Relaxed structures from a DFT study of gaseous ZnMe(SH); name: methyl(sulfanyl)zinc

They can include metastable forms and fragments. An ion may have rearranged or come apart. Learned potentials proposed many of the starting structures.

The neutral form of ZnMe(SH) (1 C, 4 H, 1 S and 1 Zn atoms, singlet), relaxed in ωB97X-D3(BJ):
7
pbc="F F F"
Zn -0.412 0.195 0.483
C 0.419 -0.121 -1.235
H -0.318 -0.472 -1.962
H 1.2 -0.881 -1.153
H 0.873 0.793 -1.623
S -1.362 0.56 2.401
H -0.401 -0.073 3.089

The cation of ZnMe(SH) (1 C, 4 H, 1 S and 1 Zn atoms, charge +1, doublet), relaxed in ωB97X-D3(BJ):
7
pbc="F F F"
Zn -0.356 0.224 0.404
C 0.469 -0.146 -1.288
H -0.274 -0.575 -1.961
H 1.287 -0.852 -1.143
H 0.854 0.784 -1.708
S -1.382 0.691 2.479
H -0.598 -0.127 3.217

The anion of ZnMe(SH) (1 C, 4 H, 1 S and 1 Zn atoms, charge -1, doublet), relaxed in ωB97X-D3(BJ):
7
pbc="F F F"
Zn 0.545 0.035 0.789
C 0.433 -0.151 -1.234
H -0.081 -1.086 -1.493
H 1.419 -0.16 -1.708
H -0.148 0.679 -1.657
S -1.388 0.309 2.058
H -0.779 0.373 3.246
